Relaxed structures from a DFT study of interstitial H near the interface of nitrided SiO2 on 4H-SiC(11-20)

They can include metastable forms and reference structures, such as a clean host or a free molecule. Learned potentials proposed many of the starting structures, and made any amorphous part.

A periodic cell (C68H5N12O60Si107, charge +1), relaxed in HSE06:
252
Lattice="10.6618 0 0 0 10.0772 0 0.2082 1.0451 27.3764" pbc="T T T"
Si 2.642 0.165 0.608
C 2.73 2.122 0.581
Si 8.025 0.406 0.732
Si 0.956 2.876 0.652
Si 9.963 5.381 0.689
Si 6.207 7.821 0.714
C 6.31 9.69 0.714
Si 6.268 2.849 0.794
Si 4.595 5.272 0.801
Si 0.966 7.838 0.79
N 7.85 2.15 0.932
N 0.884 4.638 0.874
N 6.214 4.601 0.918
N 10.048 7.128 0.925
N 1.022 9.597 0.879
N 4.645 7.028 0.987
C 0.044 2.125 2.146
C 8.942 4.665 2.135
C 7.237 7.166 2.136
Si 0.083 0.238 2.183
Si 5.388 0.267 2.206
Si 3.58 2.725 2.209
Si 8.916 2.774 2.187
C 3.578 4.623 2.228
Si 1.818 5.261 2.222
Si 7.176 5.273 2.205
Si 3.645 7.77 2.218
Si 9.012 7.799 2.182
C 3.632 9.653 2.158
C 8.972 9.699 2.164
C 5.348 2.142 2.258
C 1.9 7.146 2.26
Si 2.711 0.224 3.723
Si 8.088 0.255 3.741
C 2.691 2.115 3.738
Si 0.914 2.747 3.734
Si 9.822 5.279 3.735
Si 6.408 7.834 3.686
C 6.296 9.695 3.732
C 8.069 2.15 3.761
Si 6.278 2.754 3.772
C 0.934 4.642 3.762
C 6.291 4.652 3.765
Si 4.49 5.188 3.755
C 4.563 7.125 3.82
C 9.83 7.182 3.76
Si 0.947 7.797 3.767
C 0.938 9.686 3.755
H 5.051 7.019 4.811
Si 0.059 0.242 5.298
Si 5.4 0.237 5.285
C 0.048 2.133 5.285
C 5.379 2.129 5.293
Si 3.595 2.739 5.288
Si 8.939 2.76 5.302
C 3.6 4.634 5.297
C 8.94 4.651 5.28
Si 1.818 5.26 5.299
Si 7.17 5.275 5.299
C 1.81 7.164 5.303
C 7.175 7.181 5.269
Si 8.958 7.803 5.3
C 3.607 9.697 5.273
C 8.946 9.689 5.286
Si 3.513 7.849 5.375
C 2.711 2.135 6.829
C 8.044 2.14 6.833
Si 0.933 2.756 6.83
Si 6.267 2.76 6.832
C 0.938 4.645 6.831
C 6.269 4.655 6.828
Si 4.489 5.268 6.84
Si 9.826 5.278 6.829
C 4.491 7.18 6.826
C 9.827 7.173 6.83
Si 0.93 7.8 6.85
Si 6.283 7.812 6.827
C 0.943 9.686 6.836
C 6.276 9.691 6.818
Si 2.712 10.327 6.84
Si 8.055 10.324 6.829
C 7.165 7.175 8.344
C 5.376 2.14 8.355
C 10.708 2.134 8.362
Si 3.6 2.759 8.377
Si 8.932 2.759 8.377
C 3.601 4.649 8.365
C 8.934 4.648 8.359
Si 1.825 5.277 8.37
Si 7.161 5.281 8.368
C 1.836 7.173 8.358
Si 3.608 7.803 8.387
Si 8.941 7.8 8.367
C 3.607 9.69 8.363
C 8.94 9.688 8.361
Si 5.385 10.325 8.36
Si 10.714 10.32 8.385
C 2.707 2.136 9.912
C 8.038 2.136 9.908
Si 0.928 2.754 9.909
Si 6.263 2.764 9.895
C 0.934 4.643 9.895
C 6.27 4.653 9.895
Si 4.497 5.281 9.903
Si 9.82 5.275 9.905
C 4.509 7.178 9.903
C 9.836 7.171 9.886
Si 0.951 7.796 9.899
Si 6.283 7.803 9.889
C 0.944 9.685 9.923
C 6.276 9.69 9.878
Si 2.719 10.318 9.918
Si 8.053 10.321 9.905
C 5.377 2.148 11.416
C 10.699 2.129 11.435
C 8.92 4.641 11.44
C 3.615 4.657 11.429
Si 1.83 5.268 11.43
Si 7.149 5.287 11.438
C 1.849 7.174 11.408
C 7.178 7.183 11.406
Si 8.963 7.801 11.425
C 8.938 9.692 11.436
Si 5.396 10.325 11.415
Si 8.916 2.746 11.464
Si 3.588 2.765 11.46
Si 3.629 7.8 11.453
C 3.61 9.696 11.451
Si 10.715 10.309 11.481
C 9.89 7.171 12.944
C 6.294 9.693 12.945
C 2.662 2.146 13.031
C 8.015 2.127 13.032
Si 0.886 2.72 13.005
Si 6.247 2.771 12.974
C 0.927 4.624 12.965
C 6.263 4.662 13.006
Si 4.478 5.29 12.992
Si 9.841 5.285 12.953
C 4.554 7.173 13.007
Si 0.995 7.79 12.965
Si 6.319 7.798 12.967
Si 2.704 10.339 13.002
Si 8.07 10.3 13.008
C 0.949 9.678 13.072
N 5.217 2.141 14.239
N 2.016 7.105 14.218
N 10.568 2.003 14.308
N 3.485 4.625 14.294
N 7.328 7.137 14.253
N 9.011 9.578 14.334
Si 1.879 5.373 14.397
Si 8.936 7.817 14.422
Si 5.345 10.458 14.366
Si 8.99 2.769 14.527
Si 3.64 2.876 14.464
C 8.997 4.671 14.535
Si 7.241 5.383 14.456
Si 3.586 7.824 14.472
C 3.648 9.689 14.471
Si 10.596 10.331 14.562
H 3.14 10.043 15.377
O 6.342 10.121 15.578
O 0.914 5.162 15.708
O 9.643 7.113 15.726
H 8.411 2.273 15.792
O 6.456 4.942 15.793
Si 9.979 5.507 15.906
O 4.167 7.323 15.897
O 3.147 2.527 15.988
O 0.437 9.908 16.077
O 4.153 4.681 17.108
Si 5.732 5.053 17.215
Si 6.378 10.016 17.162
Si 3.335 3.324 17.408
O 9.545 5.074 17.398
Si 4.623 7.595 17.422
O 5.114 9.121 17.605
O 7.746 9.329 17.601
Si 0.526 9.973 17.714
O 6.4 1.413 17.766
O 5.827 6.568 17.75
O 0.406 1.442 18.125
O 1.903 3.574 18.078
O 6.405 4.001 18.228
O 1.938 9.415 18.268
O 4.221 2.512 18.5
O 3.416 7.329 18.456
O 10.06 9.159 18.555
Si 5.828 2.572 18.703
Si 0.941 2.666 19.01
Si 9.869 5.025 18.98
Si 8.514 9.288 19.013
O 0.434 6.031 19.326
Si 2.734 8.494 19.34
O 10.308 3.536 19.419
O 7.894 8.029 19.808
O 8.614 5.496 19.894
O 8.256 10.594 19.945
O 3.934 9.297 20.062
O 6.308 2.342 20.21
O 1.789 2.177 20.292
O 1.784 7.892 20.504
Si 0.659 6.774 20.748
Si 8.433 6.861 20.766
Si 7.197 1.216 20.955
O 9.9 7.385 21.24
O 6.131 10.164 21.446
Si 4.553 9.784 21.463
O 3.731 1.038 21.824
Si 2.344 1.837 21.751
O 1.033 5.705 21.913
O 7.468 6.616 22.031
O 8.041 1.971 22.119
O 1.18 0.972 22.489
O 4.306 8.602 22.541
O 2.657 3.159 22.64
O 9.672 4.122 22.669
Si 8.316 3.278 23.041
O 6.996 4.222 22.96
Si 0.178 5.154 23.174
Si 6.843 5.801 23.291
O 5.31 6.32 23.561
Si 4.947 7.896 23.832
O 10.193 6.365 24.002
O 6.402 8.54 24.056
Si 1.023 10.846 24.079
Si 2.315 3.388 24.198
O 1.199 4.533 24.253
O 10.137 10.721 24.455
O 8.571 2.777 24.569
O 1.895 9.587 24.558
O 7.694 5.994 24.671
O 1.657 2.055 24.833
O 3.592 3.75 25.11
Si 9.1 6.657 25.125
O 4.022 8.239 25.137
O 8.884 8.257 25.094
O 7.561 10.517 25.057
Si 8.894 1.333 25.198
Si 7.428 8.929 25.205
Si 2.862 9.175 25.773
Si 4.047 3.993 26.628
O 9.537 6.128 26.6
O 6.866 8.394 26.624
O 3.406 10.485 26.639
O 9.175 1.335 26.79
O 5.596 3.474 26.849
H 0.424 3.618 26.793
O 1.932 8.365 26.829
O 4.117 5.619 26.873
H 5.983 11.08 27.197

A periodic cell (C68H5N12O60Si107, net moment 1 μB), relaxed in HSE06:
252
Lattice="10.6618 0 0 0 10.0772 0 0.2082 1.0451 27.3764" pbc="T T T"
Si 2.629 0.173 0.615
C 2.72 2.133 0.582
Si 8.011 0.406 0.743
Si 0.948 2.884 0.657
Si 9.952 5.389 0.695
Si 6.197 7.817 0.728
C 6.3 9.69 0.719
Si 6.259 2.854 0.803
Si 4.587 5.284 0.801
Si 0.936 7.845 0.788
N 7.844 2.152 0.932
N 0.874 4.644 0.87
N 6.208 4.605 0.913
N 4.627 7.035 0.927
N 10.014 7.137 0.918
N 1.004 9.606 0.871
C 0.037 2.128 2.147
C 8.934 4.669 2.133
C 3.616 9.66 2.139
Si 0.074 0.24 2.186
Si 5.373 0.264 2.213
Si 3.578 2.745 2.217
Si 8.908 2.778 2.191
C 3.579 4.641 2.237
Si 1.817 5.273 2.219
Si 7.165 5.282 2.207
C 1.875 7.153 2.233
C 7.208 7.171 2.163
Si 3.643 7.755 2.214
Si 8.982 7.799 2.193
C 8.962 9.701 2.168
C 5.34 2.144 2.26
Si 2.716 0.219 3.719
Si 8.071 0.25 3.743
C 2.687 2.115 3.736
Si 0.914 2.753 3.733
Si 9.818 5.283 3.735
Si 6.304 7.808 3.736
C 6.287 9.696 3.738
C 8.064 2.149 3.763
Si 6.271 2.759 3.771
C 0.929 4.646 3.758
C 6.294 4.644 3.754
Si 4.499 5.27 3.784
C 4.516 7.186 3.774
C 9.831 7.184 3.759
Si 0.956 7.794 3.763
C 0.936 9.687 3.752
Si 0.06 0.242 5.292
Si 5.392 0.241 5.28
C 0.047 2.135 5.284
C 5.377 2.134 5.297
Si 3.592 2.743 5.283
Si 8.937 2.764 5.298
C 3.583 4.624 5.298
C 8.936 4.653 5.28
Si 1.819 5.271 5.293
Si 7.152 5.28 5.299
H 5.38 6.084 5.29
C 1.839 7.17 5.295
C 7.182 7.187 5.283
Si 3.611 7.809 5.3
Si 8.958 7.804 5.293
C 3.61 9.692 5.272
C 8.946 9.691 5.285
C 2.712 2.132 6.829
C 8.048 2.136 6.834
Si 0.938 2.758 6.823
Si 6.27 2.754 6.832
C 0.937 4.647 6.83
C 6.282 4.634 6.848
Si 4.502 5.274 6.819
Si 9.827 5.281 6.821
C 4.501 7.185 6.84
C 9.837 7.175 6.827
Si 0.95 7.797 6.827
Si 6.284 7.81 6.824
C 0.946 9.686 6.832
C 6.277 9.693 6.819
Si 2.719 10.319 6.822
Si 8.056 10.322 6.823
C 5.376 2.136 8.36
C 10.711 2.134 8.361
Si 3.602 2.761 8.367
Si 8.936 2.759 8.37
C 3.606 4.65 8.362
C 8.94 4.648 8.361
Si 1.831 5.278 8.36
Si 7.167 5.28 8.367
C 1.839 7.173 8.356
C 7.173 7.175 8.35
Si 3.61 7.803 8.375
Si 8.948 7.798 8.358
C 3.608 9.691 8.363
C 8.944 9.687 8.36
Si 5.385 10.322 8.354
Si 10.719 10.318 8.374
C 2.709 2.137 9.912
C 8.04 2.137 9.908
Si 0.931 2.755 9.901
Si 6.264 2.764 9.889
C 0.939 4.644 9.894
C 6.272 4.653 9.899
Si 4.499 5.282 9.893
Si 9.825 5.276 9.898
C 4.512 7.179 9.904
C 9.842 7.171 9.886
Si 0.956 7.796 9.889
Si 6.288 7.802 9.883
C 0.947 9.685 9.922
C 6.279 9.689 9.879
Si 2.722 10.319 9.908
Si 8.055 10.32 9.897
C 5.38 2.149 11.417
C 10.701 2.13 11.434
C 8.923 4.642 11.44
C 3.619 4.658 11.428
Si 1.834 5.269 11.422
Si 7.151 5.287 11.433
C 1.853 7.176 11.407
C 7.181 7.183 11.408
Si 3.633 7.8 11.445
Si 8.967 7.801 11.418
C 3.613 9.697 11.45
C 8.941 9.693 11.435
Si 5.399 10.325 11.409
Si 8.918 2.747 11.456
Si 3.591 2.766 11.452
Si 10.718 10.31 11.472
Si 9.845 5.285 12.947
C 9.893 7.172 12.943
C 6.296 9.694 12.945
C 2.664 2.146 13.03
C 8.018 2.128 13.031
Si 0.888 2.721 12.999
Si 6.249 2.772 12.969
C 0.93 4.625 12.964
C 6.266 4.662 13.008
Si 4.481 5.291 12.986
C 4.557 7.174 13.007
Si 0.999 7.791 12.959
Si 6.323 7.799 12.963
Si 2.707 10.339 12.994
Si 8.073 10.3 13.001
C 0.952 9.679 13.071
N 5.219 2.143 14.241
N 2.018 7.107 14.219
N 10.572 2.005 14.308
N 3.489 4.627 14.296
N 7.33 7.14 14.255
N 9.013 9.579 14.334
Si 1.881 5.374 14.392
Si 8.94 7.818 14.416
Si 5.346 10.46 14.36
Si 8.993 2.769 14.521
Si 3.641 2.877 14.456
C 9 4.672 14.533
Si 7.244 5.385 14.451
Si 3.589 7.825 14.466
C 3.65 9.69 14.468
Si 10.598 10.333 14.556
H 3.142 10.045 15.373
O 6.338 10.124 15.579
O 0.918 5.164 15.708
O 9.645 7.116 15.726
H 8.417 2.277 15.79
O 6.464 4.947 15.796
Si 9.982 5.509 15.899
O 4.166 7.33 15.9
O 3.149 2.531 15.986
O 0.436 9.915 16.079
O 4.155 4.686 17.109
Si 5.734 5.059 17.213
Si 6.377 10.021 17.16
Si 3.336 3.329 17.402
O 9.549 5.078 17.396
Si 4.623 7.6 17.421
O 5.117 9.125 17.612
O 7.747 9.338 17.601
Si 0.526 9.981 17.713
O 6.4 1.417 17.768
O 5.826 6.572 17.754
O 0.41 1.449 18.13
O 1.905 3.581 18.077
O 6.404 4.007 18.23
O 1.937 9.421 18.271
O 4.22 2.516 18.497
O 3.417 7.336 18.459
O 10.06 9.171 18.558
Si 5.826 2.577 18.702
Si 0.946 2.675 19.012
Si 9.872 5.034 18.976
Si 8.513 9.296 19.014
O 0.435 6.042 19.322
Si 2.735 8.501 19.342
O 10.313 3.546 19.419
O 7.893 8.036 19.806
O 8.616 5.505 19.891
O 8.252 10.601 19.947
O 3.933 9.304 20.065
O 6.303 2.348 20.21
O 1.795 2.191 20.294
O 1.784 7.898 20.506
Si 0.657 6.78 20.748
Si 8.432 6.868 20.767
Si 7.194 1.224 20.959
O 9.898 7.396 21.235
O 6.128 10.172 21.447
Si 4.55 9.788 21.471
O 3.727 1.043 21.826
Si 2.342 1.848 21.758
O 1.027 5.708 21.907
O 7.463 6.624 22.026
O 8.039 1.982 22.116
O 1.171 0.988 22.485
O 4.308 8.603 22.541
O 2.662 3.168 22.642
O 9.673 4.123 22.665
Si 8.314 3.287 23.045
O 6.996 4.233 22.951
Si 0.177 5.159 23.175
Si 6.839 5.811 23.294
O 5.306 6.326 23.555
Si 4.937 7.9 23.846
O 10.186 6.37 23.992
O 6.389 8.543 24.073
Si 1.017 10.857 24.08
Si 2.321 3.398 24.205
O 1.206 4.545 24.247
O 1.896 9.599 24.54
O 10.131 10.739 24.451
O 8.565 2.787 24.57
O 7.694 5.999 24.666
O 1.649 2.068 24.827
O 7.558 10.525 25.032
O 3.597 3.753 25.111
Si 9.099 6.668 25.127
O 3.997 8.24 25.132
O 8.883 8.265 25.064
Si 8.886 1.342 25.204
Si 7.429 8.938 25.213
Si 2.841 9.183 25.779
Si 4.041 3.997 26.641
O 9.537 6.135 26.592
O 6.904 8.407 26.638
O 3.384 10.497 26.628
O 9.157 1.336 26.79
H 0.416 3.621 26.797
O 1.886 8.379 26.808
O 5.59 3.476 26.852
O 4.112 5.622 26.869
H 5.97 11.081 27.205

A periodic cell (C68H5N12O60Si107, net moment 1 μB), relaxed in HSE06:
252
Lattice="10.6618 0 0 0 10.0772 0 0.2082 1.0451 27.3764" pbc="T T T"
Si 2.632 0.17 0.607
C 2.722 2.132 0.572
Si 8.012 0.404 0.738
Si 0.948 2.882 0.65
Si 9.951 5.388 0.692
Si 6.199 7.816 0.725
C 6.302 9.689 0.714
Si 6.261 2.852 0.797
Si 4.59 5.283 0.792
Si 0.938 7.843 0.784
N 7.845 2.15 0.926
N 0.872 4.643 0.866
N 6.21 4.602 0.913
N 4.63 7.033 0.923
N 10.015 7.135 0.915
N 1.006 9.604 0.865
C 0.036 2.127 2.139
C 8.932 4.667 2.131
C 3.619 9.655 2.13
Si 0.073 0.238 2.179
Si 5.375 0.262 2.209
Si 3.578 2.745 2.207
Si 8.909 2.776 2.185
C 3.58 4.642 2.227
Si 1.817 5.272 2.213
Si 7.163 5.283 2.208
C 1.877 7.152 2.228
C 7.208 7.169 2.162
Si 3.648 7.75 2.215
Si 8.982 7.797 2.191
C 8.962 9.7 2.163
C 5.342 2.145 2.254
Si 2.709 0.226 3.697
Si 8.07 0.248 3.738
C 2.679 2.108 3.712
Si 0.914 2.753 3.724
Si 9.82 5.281 3.729
Si 6.301 7.796 3.737
C 0.935 9.683 3.744
C 6.289 9.684 3.731
C 8.063 2.151 3.757
Si 6.272 2.765 3.765
C 0.93 4.646 3.753
C 6.282 4.662 3.768
Si 4.493 5.276 3.765
C 4.518 7.177 3.777
C 9.832 7.182 3.756
Si 0.956 7.792 3.758
C 3.572 4.604 5.243
C 3.604 9.723 5.249
Si 0.061 0.239 5.285
Si 5.401 0.241 5.266
C 0.049 2.134 5.276
C 5.389 2.119 5.276
Si 3.592 2.706 5.268
Si 8.94 2.763 5.292
C 8.94 4.653 5.275
Si 1.822 5.275 5.286
Si 7.167 5.285 5.294
C 1.847 7.174 5.292
C 7.175 7.181 5.283
Si 8.954 7.799 5.288
Si 3.603 7.855 5.264
C 8.949 9.686 5.278
C 2.696 2.119 6.822
C 8.069 2.13 6.83
Si 6.278 2.718 6.826
Si 0.935 2.755 6.818
C 0.943 4.647 6.825
Si 4.494 4.597 6.826
C 6.329 4.617 6.828
Si 9.829 5.28 6.818
H 4.508 6.361 6.823
C 9.838 7.172 6.822
C 4.508 7.441 6.831
Si 0.95 7.796 6.823
Si 6.319 7.859 6.815
C 0.943 9.68 6.829
C 6.299 9.726 6.814
Si 2.711 10.319 6.816
Si 8.076 10.33 6.82
C 7.172 7.179 8.342
C 5.39 2.122 8.373
C 10.714 2.133 8.361
Si 3.599 2.715 8.373
Si 8.94 2.759 8.369
C 3.576 4.614 8.411
C 8.941 4.649 8.358
Si 1.827 5.28 8.36
Si 7.168 5.284 8.36
C 1.845 7.176 8.352
Si 8.952 7.796 8.355
Si 3.598 7.857 8.396
C 3.6 9.727 8.376
C 8.949 9.684 8.36
Si 5.394 10.322 8.359
Si 10.723 10.317 8.373
C 2.701 2.126 9.93
C 8.044 2.135 9.907
Si 0.931 2.755 9.903
Si 6.269 2.761 9.892
C 0.936 4.644 9.894
C 6.273 4.654 9.892
Si 4.499 5.283 9.896
Si 9.825 5.273 9.897
C 4.512 7.181 9.897
C 9.842 7.168 9.884
Si 0.956 7.793 9.888
Si 6.29 7.799 9.881
C 0.946 9.681 9.923
C 6.283 9.682 9.881
Si 2.715 10.325 9.924
Si 8.058 10.318 9.896
C 5.381 2.148 11.418
C 10.701 2.128 11.435
C 8.923 4.639 11.439
C 3.621 4.659 11.431
Si 1.835 5.267 11.421
Si 7.152 5.285 11.431
C 1.854 7.174 11.406
C 7.182 7.18 11.406
Si 3.634 7.797 11.447
Si 8.967 7.799 11.416
C 8.942 9.69 11.435
Si 5.4 10.323 11.409
Si 8.92 2.745 11.457
Si 3.592 2.766 11.456
C 3.614 9.693 11.454
Si 10.717 10.308 11.473
Si 9.845 5.283 12.945
C 9.895 7.17 12.942
C 6.297 9.692 12.945
C 2.665 2.144 13.034
C 8.018 2.126 13.031
Si 0.889 2.719 12.999
Si 6.25 2.77 12.97
C 0.931 4.623 12.963
C 6.266 4.66 13.007
Si 4.481 5.289 12.988
C 4.559 7.171 13.007
Si 1 7.789 12.958
Si 6.324 7.797 12.962
Si 2.708 10.337 12.998
Si 8.074 10.298 13.001
C 0.953 9.677 13.071
N 5.221 2.141 14.242
N 2.019 7.104 14.218
N 10.572 2.003 14.309
N 3.489 4.625 14.297
N 7.332 7.137 14.254
N 9.014 9.577 14.333
Si 1.883 5.372 14.391
Si 7.246 5.382 14.449
Si 8.941 7.816 14.415
Si 5.348 10.457 14.36
Si 8.993 2.767 14.521
Si 3.643 2.875 14.459
C 9.001 4.67 14.532
Si 3.59 7.823 14.466
C 3.652 9.688 14.471
Si 10.599 10.331 14.555
H 3.145 10.042 15.377
O 6.341 10.121 15.578
O 0.918 5.162 15.707
O 9.646 7.113 15.724
H 8.417 2.276 15.79
O 6.465 4.945 15.794
Si 9.983 5.507 15.898
O 4.168 7.326 15.899
O 3.152 2.529 15.989
O 0.438 9.912 16.077
O 4.157 4.685 17.11
Si 5.736 5.057 17.212
Si 6.379 10.019 17.159
Si 3.338 3.328 17.404
O 9.549 5.076 17.395
Si 4.625 7.598 17.42
O 5.119 9.122 17.611
O 7.75 9.337 17.6
Si 0.528 9.979 17.71
O 6.4 1.415 17.768
O 5.829 6.57 17.753
O 0.412 1.448 18.125
O 1.907 3.581 18.077
O 6.407 4.005 18.228
O 1.939 9.419 18.269
O 4.222 2.517 18.499
O 3.419 7.334 18.457
O 10.062 9.169 18.557
Si 5.828 2.576 18.702
Si 0.946 2.672 19.009
Si 9.873 5.032 18.974
Si 8.515 9.294 19.012
O 0.436 6.039 19.32
Si 2.737 8.499 19.34
O 10.314 3.543 19.417
O 7.895 8.034 19.804
O 8.617 5.503 19.889
O 8.255 10.599 19.945
O 3.934 9.302 20.063
O 6.306 2.347 20.209
O 1.796 2.185 20.289
O 1.785 7.896 20.503
Si 0.658 6.778 20.746
Si 8.433 6.866 20.765
Si 7.196 1.222 20.957
O 9.9 7.394 21.233
O 6.13 10.17 21.445
Si 4.552 9.786 21.468
O 3.728 1.041 21.823
Si 2.343 1.845 21.753
O 1.029 5.706 21.905
O 7.464 6.623 22.024
O 8.041 1.979 22.115
O 1.173 0.984 22.48
O 4.31 8.6 22.538
O 2.661 3.167 22.636
O 9.675 4.121 22.663
O 6.998 4.23 22.947
Si 8.316 3.285 23.042
Si 0.179 5.156 23.173
Si 6.84 5.809 23.29
O 5.307 6.323 23.551
Si 4.938 7.897 23.843
O 10.187 6.367 23.99
O 6.389 8.54 24.072
Si 1.019 10.854 24.075
Si 2.323 3.395 24.199
O 1.208 4.542 24.244
O 10.133 10.738 24.447
O 1.895 9.595 24.535
O 8.566 2.785 24.567
O 7.695 5.997 24.662
O 1.654 2.064 24.821
O 7.56 10.523 25.028
O 3.602 3.751 25.102
Si 9.1 6.665 25.124
O 3.997 8.235 25.128
O 8.884 8.263 25.059
Si 8.887 1.34 25.201
Si 7.43 8.936 25.21
Si 2.841 9.18 25.774
Si 4.044 3.996 26.632
O 9.536 6.133 26.589
O 6.908 8.405 26.636
O 3.384 10.494 26.62
O 9.159 1.333 26.786
O 5.593 3.476 26.844
H 0.417 3.621 26.79
O 1.887 8.376 26.804
O 4.117 5.621 26.859
H 5.971 11.079 27.199
